Relaxed structures from a DFT study of Mn at the (10-12)[1-210] symmetric tilt grain boundary in hcp Ru

They can include metastable forms and reference structures, such as a clean host or a free molecule. Learned potentials proposed many of the starting structures, and made any amorphous part.

A periodic cell (MnRu127, net moment 1.9 μB), relaxed in r2SCAN with the first 24 atoms held:
128
Lattice="5.4082 6.3328 0 -5.4082 6.3328 0 0 0 25.3881" pbc="T T T"
Ru 0 1.257 0
Ru -2.704 3.847 0
Ru 0 3.847 0
Ru 2.704 3.847 0
Ru -2.704 7.59 0
Ru 0 7.59 0
Ru 2.704 7.59 0
Ru 0 10.18 0
Ru -4.056 5.699 1.309
Ru -1.352 5.699 1.309
Ru 1.352 5.699 1.309
Ru 4.056 5.699 1.309
Ru -1.352 2.967 1.952
Ru 1.352 2.968 1.952
Ru -1.352 9.3 1.952
Ru 1.352 9.3 1.952
Ru -1.352 2.967 23.436
Ru 1.352 2.968 23.436
Ru -1.352 9.3 23.436
Ru 1.352 9.3 23.436
Ru -4.056 5.699 24.079
Ru -1.352 5.699 24.079
Ru 1.352 5.699 24.079
Ru 4.056 5.699 24.079
Ru 0.001 0.971 2.923
Ru -2.704 7.303 2.924
Ru 0 7.303 2.923
Ru 2.704 7.304 2.923
Ru -2.704 4.722 3.447
Ru 0.001 4.723 3.447
Ru 2.705 4.723 3.448
Ru 0 11.056 3.447
Ru -1.352 2.733 4.534
Ru 1.352 2.732 4.535
Ru -1.353 9.065 4.535
Ru 1.351 9.065 4.534
Ru -4.055 6.475 5.03
Ru -1.351 6.475 5.029
Ru 1.354 6.475 5.029
Ru 4.056 6.475 5.029
Ru -2.703 4.462 6.079
Ru 0.001 4.462 6.081
Ru 2.705 4.458 6.087
Ru 0.001 10.795 6.081
Ru 0.002 1.864 6.626
Ru -2.703 8.194 6.629
Ru 0.001 8.197 6.626
Ru 2.705 8.193 6.626
Ru -4.057 6.184 7.673
Ru -1.349 6.184 7.673
Ru 1.352 6.182 7.677
Ru 4.059 6.182 7.677
Ru -1.35 3.591 8.167
Ru 1.355 3.596 8.177
Ru -1.35 9.929 8.176
Ru 1.354 9.924 8.167
Ru 0.004 1.599 9.262
Ru -2.702 7.937 9.271
Ru 0 7.931 9.262
Ru 2.706 7.93 9.252
Ru 2.706 5.346 9.786
Ru -2.702 5.361 9.78
Ru 0.002 5.354 9.786
Ru 0.001 11.687 9.786
Ru -1.357 3.363 10.741
Ru 1.36 9.696 10.741
Ru 1.367 3.353 10.773
Ru -1.364 9.685 10.773
Ru -4.051 6.971 11.384
Ru -1.351 6.97 11.384
Ru 1.356 6.96 11.384
Ru 4.058 6.96 11.384
Ru -0.028 2.479 12.695
Ru 2.708 5.035 12.691
Ru -2.7 5.077 12.689
Ru 0.009 5.064 12.692
Mn -2.701 8.782 12.695
Ru 0.035 8.812 12.695
Ru 2.707 8.81 12.694
Ru -0.001 11.397 12.691
Ru -4.051 6.968 14.002
Ru -1.352 6.968 14.003
Ru 1.355 6.958 14.002
Ru 4.058 6.958 14.002
Ru -1.357 3.364 14.648
Ru 1.368 3.354 14.615
Ru -1.363 9.687 14.615
Ru 1.362 9.697 14.648
Ru 2.706 5.347 15.604
Ru -2.702 5.361 15.61
Ru 0.003 5.354 15.604
Ru 0.001 11.687 15.604
Ru 0.004 1.6 16.124
Ru -2.702 7.938 16.115
Ru 0 7.932 16.124
Ru 2.706 7.931 16.134
Ru -1.351 3.591 17.221
Ru 1.354 3.596 17.211
Ru -1.351 9.928 17.212
Ru 1.353 9.923 17.221
Ru -4.056 6.186 17.715
Ru -1.349 6.185 17.715
Ru 1.352 6.184 17.71
Ru 4.059 6.184 17.711
Ru 0.002 1.864 18.763
Ru -2.703 8.194 18.76
Ru 0.001 8.197 18.763
Ru 2.706 8.193 18.763
Ru -2.703 4.463 19.308
Ru 0.001 4.463 19.306
Ru 2.705 4.459 19.3
Ru 0.001 10.796 19.306
Ru -4.056 6.474 20.358
Ru -1.351 6.474 20.358
Ru 1.354 6.474 20.359
Ru 4.056 6.474 20.359
Ru -1.351 2.733 20.854
Ru 1.353 2.732 20.852
Ru -1.351 9.065 20.852
Ru 1.353 9.066 20.854
Ru -2.704 4.722 21.942
Ru 0.001 4.723 21.942
Ru 2.705 4.723 21.941
Ru 0.001 11.056 21.942
Ru 0 0.971 22.463
Ru -2.704 7.303 22.463
Ru 0.001 7.303 22.463
Ru 2.705 7.304 22.463

A periodic cell (MnRu127, net moment 1.8 μB), relaxed in r2SCAN with the first 24 atoms held:
128
Lattice="5.4082 6.3328 0 -5.4082 6.3328 0 0 0 25.3881" pbc="T T T"
Ru 0 1.257 0
Ru -2.704 3.847 0
Ru 0 3.847 0
Ru 2.704 3.847 0
Ru -2.704 7.59 0
Ru 0 7.59 0
Ru 2.704 7.59 0
Ru 0 10.18 0
Ru -4.056 5.699 1.309
Ru -1.352 5.699 1.309
Ru 1.352 5.699 1.309
Ru 4.056 5.699 1.309
Ru -1.352 2.967 1.952
Ru 1.352 2.968 1.952
Ru -1.352 9.3 1.952
Ru 1.352 9.3 1.952
Ru -1.352 2.967 23.436
Ru 1.352 2.968 23.436
Ru -1.352 9.3 23.436
Ru 1.352 9.3 23.436
Ru -4.056 5.699 24.079
Ru -1.352 5.699 24.079
Ru 1.352 5.699 24.079
Ru 4.056 5.699 24.079
Ru 0.001 0.972 2.921
Ru -2.703 7.305 2.922
Ru 0 7.305 2.922
Ru 2.704 7.305 2.921
Ru -2.703 4.724 3.444
Ru 0 4.725 3.444
Ru 2.704 4.725 3.445
Ru 0.001 11.057 3.445
Ru -1.352 2.73 4.535
Ru 1.351 2.734 4.532
Ru -1.352 9.064 4.533
Ru 1.352 9.066 4.532
Ru -4.056 6.474 5.03
Ru -1.351 6.474 5.026
Ru 1.354 6.474 5.03
Ru 4.057 6.475 5.028
Ru -2.704 4.462 6.076
Ru 0.002 4.462 6.076
Ru 2.704 4.465 6.075
Ru 0.002 10.798 6.075
Ru 0.001 1.864 6.621
Ru -2.701 8.199 6.621
Ru -0.001 8.199 6.621
Ru 2.706 8.196 6.621
Ru -4.049 6.189 7.675
Ru -1.351 6.183 7.67
Ru 1.348 6.189 7.675
Ru 4.058 6.173 7.677
Ru -1.35 3.592 8.163
Ru 1.358 3.591 8.167
Ru -1.35 9.931 8.168
Ru 1.35 9.924 8.167
Ru 0.002 1.605 9.253
Ru -2.709 7.928 9.252
Ru 0.008 7.929 9.252
Ru 2.706 7.937 9.252
Ru -2.699 5.353 9.775
Ru -0.002 5.353 9.775
Ru 2.705 5.357 9.767
Ru 0.002 11.69 9.767
Ru -1.351 3.356 10.74
Ru 1.353 3.359 10.743
Mn -1.35 9.727 10.736
Ru 1.353 9.692 10.743
Ru -1.349 6.932 11.399
Ru 4.059 6.94 11.389
Ru -4.055 6.954 11.384
Ru 1.357 6.955 11.385
Ru -0.008 2.475 12.691
Ru -2.701 5.061 12.703
Ru 0.005 5.062 12.704
Ru 2.702 5.076 12.717
Ru -2.684 8.813 12.668
Ru -0.014 8.813 12.668
Ru 2.718 8.808 12.691
Ru 0.01 11.409 12.718
Ru -4.051 6.972 14.003
Ru -1.35 6.964 13.999
Ru 1.352 6.971 14.004
Ru 4.058 6.963 14.006
Ru -1.35 3.358 14.645
Ru 1.356 3.351 14.635
Ru -1.35 9.683 14.633
Ru 1.352 9.684 14.635
Ru -2.705 5.35 15.612
Ru 0.005 5.351 15.612
Ru 2.705 5.351 15.61
Ru 0.003 11.684 15.61
Ru 0.003 1.6 16.138
Ru -2.703 7.933 16.134
Ru 0.002 7.933 16.134
Ru 2.705 7.933 16.138
Ru -1.351 3.591 17.222
Ru 1.354 3.594 17.22
Ru -1.351 9.925 17.219
Ru 1.353 9.927 17.221
Ru -4.055 6.184 17.717
Ru -1.35 6.184 17.716
Ru 1.354 6.184 17.717
Ru 4.058 6.185 17.716
Ru 0.001 1.862 18.769
Ru -2.702 8.195 18.768
Ru 0.001 8.196 18.768
Ru 2.705 8.195 18.769
Ru -2.703 4.462 19.31
Ru 0.001 4.462 19.31
Ru 2.705 4.461 19.309
Ru 0.001 10.794 19.308
Ru -4.055 6.473 20.361
Ru -1.351 6.473 20.36
Ru 1.353 6.473 20.361
Ru 4.057 6.472 20.36
Ru -1.351 2.732 20.856
Ru 1.353 2.732 20.855
Ru -1.351 9.066 20.855
Ru 1.353 9.065 20.855
Ru -2.704 4.723 21.944
Ru 0.001 4.723 21.944
Ru 2.705 4.724 21.944
Ru 0.001 11.056 21.944
Ru 0.001 0.972 22.465
Ru -2.704 7.304 22.465
Ru 0 7.304 22.465
Ru 2.704 7.304 22.465

A periodic cell (MnRu127, net moment 2 μB), relaxed in r2SCAN with the first 24 atoms held:
128
Lattice="5.4082 6.3328 0 -5.4082 6.3328 0 0 0 25.3881" pbc="T T T"
Ru 0 1.257 0
Ru -2.704 3.847 0
Ru 0 3.847 0
Ru 2.704 3.847 0
Ru -2.704 7.59 0
Ru 0 7.59 0
Ru 2.704 7.59 0
Ru 0 10.18 0
Ru -4.056 5.699 1.309
Ru -1.352 5.699 1.309
Ru 1.352 5.699 1.309
Ru 4.056 5.699 1.309
Ru -1.352 2.967 1.952
Ru 1.352 2.968 1.952
Ru -1.352 9.3 1.952
Ru 1.352 9.3 1.952
Ru -1.352 2.967 23.436
Ru 1.352 2.968 23.436
Ru -1.352 9.3 23.436
Ru 1.352 9.3 23.436
Ru -4.056 5.699 24.079
Ru -1.352 5.699 24.079
Ru 1.352 5.699 24.079
Ru 4.056 5.699 24.079
Ru 0.001 0.972 2.92
Ru -2.704 7.306 2.917
Ru 0 7.305 2.919
Ru 2.705 7.303 2.925
Ru -0.001 4.725 3.445
Ru 2.705 4.724 3.448
Ru 0.002 11.058 3.445
Ru -2.704 4.719 3.451
Ru -1.351 2.733 4.532
Ru 1.353 2.735 4.531
Ru -1.353 9.068 4.531
Ru 1.351 9.066 4.532
Ru -4.056 6.479 5.024
Ru -1.351 6.479 5.024
Ru 1.352 6.477 5.022
Ru 4.057 6.477 5.022
Ru -2.703 4.464 6.075
Ru -0.001 4.463 6.078
Ru 2.705 4.467 6.081
Ru 0.003 10.796 6.079
Ru 0.007 1.875 6.622
Ru -2.703 8.201 6.623
Ru -0.004 8.207 6.622
Ru 2.706 8.189 6.628
Ru -4.052 6.186 7.67
Ru -1.353 6.186 7.67
Ru 1.351 6.196 7.662
Ru 4.06 6.195 7.663
Ru -1.348 3.596 8.162
Ru 1.352 3.593 8.165
Ru -1.348 9.926 8.165
Ru 1.352 9.928 8.162
Ru 2.706 7.928 9.24
Ru 0.001 1.596 9.259
Ru -2.702 7.945 9.254
Ru 0.002 7.929 9.259
Ru -2.702 5.354 9.778
Ru -0.009 5.357 9.775
Mn 2.706 5.354 9.759
Ru 0.012 11.689 9.776
Ru -1.352 3.354 10.743
Ru 1.355 9.686 10.743
Ru 1.361 3.382 10.753
Ru -1.359 9.715 10.753
Ru -4.053 6.956 11.391
Ru -1.35 6.956 11.391
Ru 1.349 6.952 11.382
Ru 4.065 6.952 11.382
Ru -0.003 2.469 12.687
Ru -2.7 5.064 12.694
Ru 0.005 5.06 12.695
Ru -2.701 8.806 12.692
Ru 0.01 8.803 12.687
Ru 2.707 8.802 12.69
Ru 0.002 11.393 12.695
Ru 2.708 5.046 12.752
Ru -4.054 6.955 14.009
Ru -1.35 6.955 14.009
Ru 1.352 6.957 14.007
Ru 4.06 6.957 14.007
Ru -1.351 3.349 14.644
Ru 1.353 3.347 14.644
Ru -1.349 9.679 14.644
Ru 1.355 9.682 14.644
Ru -2.702 5.346 15.615
Ru 0.002 5.346 15.615
Ru 2.706 5.343 15.607
Ru 0.002 11.678 15.615
Ru -0.001 1.593 16.138
Ru -2.703 7.926 16.137
Ru 0.004 7.926 16.138
Ru 2.706 7.928 16.138
Ru -1.35 3.587 17.224
Ru 1.353 3.586 17.224
Ru -1.351 9.919 17.224
Ru 1.353 9.92 17.224
Ru -4.055 6.179 17.719
Ru -1.351 6.179 17.719
Ru 1.354 6.178 17.719
Ru 4.057 6.178 17.719
Ru 0.002 1.859 18.771
Ru -2.703 8.191 18.77
Ru 0.001 8.192 18.771
Ru 2.705 8.191 18.77
Ru -2.704 4.458 19.311
Ru 0.001 4.458 19.311
Ru 2.705 4.459 19.311
Ru 0 10.791 19.311
Ru -4.056 6.47 20.362
Ru -1.351 6.47 20.362
Ru 1.353 6.47 20.362
Ru 4.057 6.47 20.363
Ru -1.351 2.73 20.856
Ru 1.353 2.73 20.857
Ru -1.351 9.063 20.857
Ru 1.353 9.063 20.856
Ru -2.704 4.721 21.945
Ru 0.001 4.722 21.945
Ru 2.705 4.722 21.945
Ru 0 11.054 21.945
Ru 0.001 0.97 22.466
Ru -2.704 7.303 22.466
Ru 0 7.303 22.466
Ru 2.704 7.303 22.466

A periodic cell (MnRu127, net moment 1.9 μB), relaxed in r2SCAN with the first 24 atoms held:
128
Lattice="5.4082 6.3328 0 -5.4082 6.3328 0 0 0 25.3881" pbc="T T T"
Ru 0 1.257 0
Ru -2.704 3.847 0
Ru 0 3.847 0
Ru 2.704 3.847 0
Ru -2.704 7.59 0
Ru 0 7.59 0
Ru 2.704 7.59 0
Ru 0 10.18 0
Ru -4.056 5.699 1.309
Ru -1.352 5.699 1.309
Ru 1.352 5.699 1.309
Ru 4.056 5.699 1.309
Ru -1.352 2.967 1.952
Ru 1.352 2.968 1.952
Ru -1.352 9.3 1.952
Ru 1.352 9.3 1.952
Ru -1.352 2.967 23.436
Ru 1.352 2.968 23.436
Ru -1.352 9.3 23.436
Ru 1.352 9.3 23.436
Ru -4.056 5.699 24.079
Ru -1.352 5.699 24.079
Ru 1.352 5.699 24.079
Ru 4.056 5.699 24.079
Ru 0.001 0.975 2.918
Ru -2.704 7.307 2.92
Ru 0.001 7.306 2.92
Ru 2.704 7.307 2.919
Ru -2.703 4.728 3.444
Ru 0 4.728 3.444
Ru 2.705 4.728 3.444
Ru 0 11.061 3.444
Ru -1.352 2.738 4.531
Ru 1.352 2.738 4.532
Ru -1.352 9.069 4.535
Ru 1.352 9.071 4.532
Ru -4.056 6.482 5.024
Ru -1.351 6.481 5.027
Ru 1.353 6.483 5.024
Ru 4.057 6.477 5.027
Ru -2.702 4.471 6.075
Ru -0.001 4.47 6.075
Ru 2.704 4.468 6.076
Ru 0.002 10.801 6.076
Ru 0.002 1.871 6.62
Ru -2.703 8.204 6.623
Ru 0.001 8.204 6.623
Ru 2.705 8.203 6.62
Ru -4.055 6.19 7.67
Ru -1.351 6.19 7.675
Ru 1.354 6.19 7.67
Ru 4.058 6.191 7.669
Ru -1.35 3.599 8.167
Ru 1.35 3.605 8.167
Ru -1.35 9.931 8.169
Ru 1.358 9.938 8.167
Ru 0.001 1.61 9.254
Ru 2.706 7.943 9.254
Ru -2.698 7.956 9.255
Ru -0.002 7.956 9.256
Ru -2.705 5.363 9.772
Ru 0.005 5.363 9.772
Ru 2.702 5.364 9.765
Ru 0.007 11.698 9.765
Ru -1.35 3.381 10.748
Ru 1.351 3.363 10.747
Ru -1.35 9.716 10.736
Ru 1.355 9.696 10.747
Ru -4.066 6.95 11.389
Mn -1.349 6.911 11.376
Ru 1.367 6.95 11.389
Ru 4.059 6.952 11.392
Ru 0.001 2.466 12.692
Ru -2.706 5.042 12.736
Ru 0.009 5.041 12.735
Ru 2.711 5.059 12.696
Ru -2.693 8.783 12.674
Ru -0.004 8.783 12.674
Ru 2.71 8.799 12.691
Ru 0.001 11.392 12.697
Ru -4.05 6.947 14.002
Ru 1.351 6.947 14.002
Ru -1.35 6.973 14.024
Ru 4.058 6.954 14.011
Ru -1.35 3.345 14.644
Ru 1.36 3.348 14.633
Ru -1.35 9.66 14.635
Ru 1.349 9.681 14.633
Ru -2.703 5.339 15.612
Ru 0.003 5.339 15.612
Ru 2.708 5.339 15.61
Ru 0 11.671 15.61
Ru 0.004 1.588 16.136
Ru -2.703 7.925 16.142
Ru 0.002 7.925 16.142
Ru 2.703 7.921 16.136
Ru -1.351 3.581 17.222
Ru 1.353 3.581 17.215
Ru -1.351 9.919 17.222
Ru 1.353 9.914 17.215
Ru -4.057 6.176 17.718
Ru -1.351 6.174 17.719
Ru 1.355 6.176 17.718
Ru 4.058 6.173 17.712
Ru 0.001 1.856 18.77
Ru -2.704 8.188 18.77
Ru 0.003 8.188 18.77
Ru 2.706 8.189 18.77
Ru -2.703 4.456 19.308
Ru 0.001 4.456 19.308
Ru 2.705 4.455 19.309
Ru 0.001 10.788 19.309
Ru -4.055 6.468 20.361
Ru -1.351 6.467 20.362
Ru 1.353 6.468 20.361
Ru 4.057 6.47 20.363
Ru -1.351 2.727 20.855
Ru 1.353 2.728 20.855
Ru -1.351 9.061 20.856
Ru 1.353 9.061 20.856
Ru -2.704 4.72 21.944
Ru 0.001 4.72 21.944
Ru 2.705 4.72 21.944
Ru 0.001 11.053 21.944
Ru 0 0.97 22.466
Ru -2.704 7.302 22.465
Ru 0 7.302 22.465
Ru 2.705 7.303 22.466

A periodic cell (MnRu127, net moment 2.3 μB), relaxed in r2SCAN with the first 24 atoms held:
128
Lattice="5.4082 6.3328 0 -5.4082 6.3328 0 0 0 25.3881" pbc="T T T"
Ru 0 1.257 0
Ru -2.704 3.847 0
Ru 0 3.847 0
Ru 2.704 3.847 0
Ru -2.704 7.59 0
Ru 0 7.59 0
Ru 2.704 7.59 0
Ru 0 10.18 0
Ru -4.056 5.699 1.309
Ru -1.352 5.699 1.309
Ru 1.352 5.699 1.309
Ru 4.056 5.699 1.309
Ru -1.352 2.967 1.952
Ru 1.352 2.968 1.952
Ru -1.352 9.3 1.952
Ru 1.352 9.3 1.952
Ru -1.352 2.967 23.436
Ru 1.352 2.968 23.436
Ru -1.352 9.3 23.436
Ru 1.352 9.3 23.436
Ru -4.056 5.699 24.079
Ru -1.352 5.699 24.079
Ru 1.352 5.699 24.079
Ru 4.056 5.699 24.079
Ru 0 0.973 2.917
Ru -2.704 7.303 2.922
Ru 0.001 7.306 2.917
Ru 2.705 7.301 2.927
Ru -2.704 4.723 3.445
Ru 2.705 4.724 3.446
Ru 0 4.722 3.452
Ru 0 11.054 3.452
Ru -1.353 2.733 4.531
Ru 1.351 2.738 4.529
Ru -1.351 9.071 4.529
Ru 1.352 9.066 4.531
Ru -4.055 6.48 5.022
Ru -1.352 6.48 5.022
Ru 1.353 6.477 5.024
Ru 4.057 6.477 5.024
Ru -2.703 4.465 6.078
Ru -0.007 4.472 6.077
Ru 2.705 4.457 6.08
Ru 0.008 10.805 6.077
Ru 0.005 1.867 6.625
Ru -2.703 8.211 6.615
Ru -0.003 8.199 6.625
Ru 2.705 8.196 6.622
Ru -4.057 6.184 7.672
Ru -1.348 6.184 7.672
Ru 1.353 6.19 7.669
Ru 4.058 6.19 7.669
Ru 1.357 3.601 8.149
Ru -1.353 9.933 8.149
Ru -1.351 3.593 8.165
Ru 1.355 9.925 8.164
Ru 0 1.6 9.249
Ru 0.003 7.933 9.249
Mn -2.702 7.931 9.268
Ru 2.706 7.933 9.255
Ru -2.703 5.353 9.798
Ru -0.003 5.359 9.771
Ru 2.705 5.351 9.772
Ru 0.007 11.693 9.77
Ru -1.349 3.358 10.745
Ru 1.356 3.364 10.737
Ru -1.353 9.698 10.738
Ru 1.351 9.69 10.745
Ru -4.064 6.936 11.403
Ru -1.338 6.937 11.403
Ru 1.354 6.953 11.385
Ru 4.06 6.952 11.385
Ru 0.005 2.472 12.688
Ru -2.7 5.062 12.677
Ru 0.007 5.059 12.694
Ru 2.708 5.056 12.703
Ru -2.701 8.801 12.68
Ru 0.002 8.805 12.689
Ru 2.707 8.803 12.694
Ru 0.001 11.392 12.696
Ru -4.054 6.953 14.012
Ru -1.35 6.952 14.012
Ru 1.354 6.954 14.006
Ru 4.059 6.954 14.006
Ru -1.349 3.348 14.645
Ru 1.357 3.346 14.642
Ru -1.353 9.679 14.642
Ru 1.353 9.681 14.645
Ru -2.702 5.344 15.618
Ru 0.003 5.344 15.614
Ru 2.706 5.345 15.613
Ru 0.001 11.677 15.614
Ru 0 1.595 16.136
Ru -2.702 7.925 16.136
Ru 0.003 7.927 16.136
Ru 2.706 7.928 16.138
Ru -1.351 3.586 17.226
Ru 1.353 3.587 17.224
Ru -1.351 9.919 17.224
Ru 1.353 9.919 17.226
Ru -4.055 6.178 17.719
Ru -1.35 6.178 17.72
Ru 1.354 6.179 17.719
Ru 4.058 6.179 17.719
Ru 0.002 1.857 18.77
Ru -2.703 8.19 18.77
Ru 0.001 8.19 18.77
Ru 2.706 8.191 18.771
Ru -2.703 4.458 19.311
Ru 0.001 4.458 19.311
Ru 2.705 4.458 19.311
Ru 0.001 10.791 19.311
Ru -4.055 6.47 20.363
Ru -1.351 6.47 20.363
Ru 1.353 6.47 20.363
Ru 4.057 6.47 20.363
Ru -1.351 2.73 20.857
Ru 1.353 2.73 20.857
Ru -1.351 9.063 20.857
Ru 1.353 9.062 20.857
Ru -2.703 4.721 21.945
Ru 0.001 4.722 21.945
Ru 2.705 4.722 21.945
Ru 0.001 11.055 21.945
Ru 0.001 0.97 22.466
Ru -2.704 7.303 22.467
Ru 0 7.303 22.466
Ru 2.704 7.303 22.467

A periodic cell (MnRu127, net moment 2.1 μB), relaxed in r2SCAN with the first 24 atoms held:
128
Lattice="5.4082 6.3328 0 -5.4082 6.3328 0 0 0 25.3881" pbc="T T T"
Ru 0 1.257 0
Ru -2.704 3.847 0
Ru 0 3.847 0
Ru 2.704 3.847 0
Ru -2.704 7.59 0
Ru 0 7.59 0
Ru 2.704 7.59 0
Ru 0 10.18 0
Ru -4.056 5.699 1.309
Ru -1.352 5.699 1.309
Ru 1.352 5.699 1.309
Ru 4.056 5.699 1.309
Ru -1.352 2.967 1.952
Ru 1.352 2.968 1.952
Ru -1.352 9.3 1.952
Ru 1.352 9.3 1.952
Ru -1.352 2.967 23.436
Ru 1.352 2.968 23.436
Ru -1.352 9.3 23.436
Ru 1.352 9.3 23.436
Ru -4.056 5.699 24.079
Ru -1.352 5.699 24.079
Ru 1.352 5.699 24.079
Ru 4.056 5.699 24.079
Ru 0 0.971 2.919
Ru -2.704 7.303 2.922
Ru 0 7.304 2.919
Ru 2.704 7.304 2.918
Ru -2.704 4.724 3.443
Ru 0 4.724 3.443
Ru 2.705 4.723 3.443
Ru 0.001 11.056 3.443
Ru -1.352 2.734 4.528
Ru 1.351 2.733 4.531
Ru -1.351 9.065 4.531
Ru 1.352 9.067 4.528
Ru -4.056 6.477 5.022
Ru -1.352 6.477 5.022
Ru 1.352 6.475 5.021
Ru 4.057 6.475 5.021
Ru -2.703 4.458 6.077
Ru -0.001 4.463 6.073
Ru 2.705 4.462 6.072
Ru 0.002 10.795 6.072
Ru 0.001 1.86 6.622
Ru -2.703 8.195 6.619
Ru 0.001 8.193 6.622
Ru 2.705 8.196 6.618
Ru -4.054 6.182 7.67
Ru -1.352 6.182 7.669
Ru 1.351 6.186 7.66
Ru 4.06 6.186 7.66
Ru -1.35 3.592 8.162
Ru 1.355 3.593 8.157
Ru -1.351 9.926 8.157
Ru 1.354 9.925 8.162
Ru 2.706 7.925 9.249
Ru 0.006 1.6 9.251
Ru -2.702 7.929 9.251
Ru -0.002 7.933 9.251
Ru -2.702 5.347 9.779
Ru 0.005 5.353 9.776
Ru 2.706 5.359 9.75
Ru -0.003 11.686 9.777
Ru -1.349 3.362 10.745
Ru 1.351 3.356 10.737
Ru -1.348 9.688 10.737
Ru 1.351 9.695 10.744
Ru -4.057 6.953 11.384
Ru -1.346 6.953 11.384
Ru 1.352 6.987 11.354
Ru 4.061 6.988 11.353
Ru 0.011 2.477 12.695
Mn 2.708 5.04 12.693
Ru -2.7 5.062 12.691
Ru 0.016 5.055 12.69
Ru -2.702 8.809 12.695
Ru -0.003 8.809 12.694
Ru 2.706 8.806 12.694
Ru -0.009 11.388 12.69
Ru -4.058 6.95 14.002
Ru -1.347 6.951 14.003
Ru 1.351 6.985 14.033
Ru 4.061 6.986 14.033
Ru -1.348 3.363 14.643
Ru 1.352 9.696 14.644
Ru 1.352 3.358 14.651
Ru -1.347 9.69 14.651
Ru -2.702 5.348 15.611
Ru 0.005 5.354 15.614
Ru 2.706 5.36 15.639
Ru -0.002 11.687 15.614
Ru 0.005 1.601 16.136
Ru -2.702 7.931 16.135
Ru -0.002 7.934 16.135
Ru 2.706 7.926 16.137
Ru -1.351 3.592 17.226
Ru 1.354 3.593 17.231
Ru -1.352 9.926 17.231
Ru 1.353 9.925 17.226
Ru -4.054 6.184 17.719
Ru -1.352 6.184 17.719
Ru 1.351 6.188 17.728
Ru 4.06 6.188 17.728
Ru 0.001 1.86 18.767
Ru -2.703 8.195 18.769
Ru 0.002 8.193 18.767
Ru 2.705 8.196 18.77
Ru -2.703 4.458 19.309
Ru -0.001 4.463 19.314
Ru 2.705 4.462 19.314
Ru 0.002 10.796 19.314
Ru -4.055 6.476 20.365
Ru -1.352 6.476 20.365
Ru 1.352 6.474 20.366
Ru 4.057 6.474 20.367
Ru -1.351 2.735 20.86
Ru 1.353 2.733 20.856
Ru -1.35 9.066 20.856
Ru 1.353 9.067 20.86
Ru -2.703 4.724 21.946
Ru 0.001 4.724 21.945
Ru 2.705 4.723 21.946
Ru 0.001 11.057 21.945
Ru 0 0.971 22.467
Ru -2.704 7.303 22.465
Ru 0 7.304 22.467
Ru 2.704 7.305 22.469
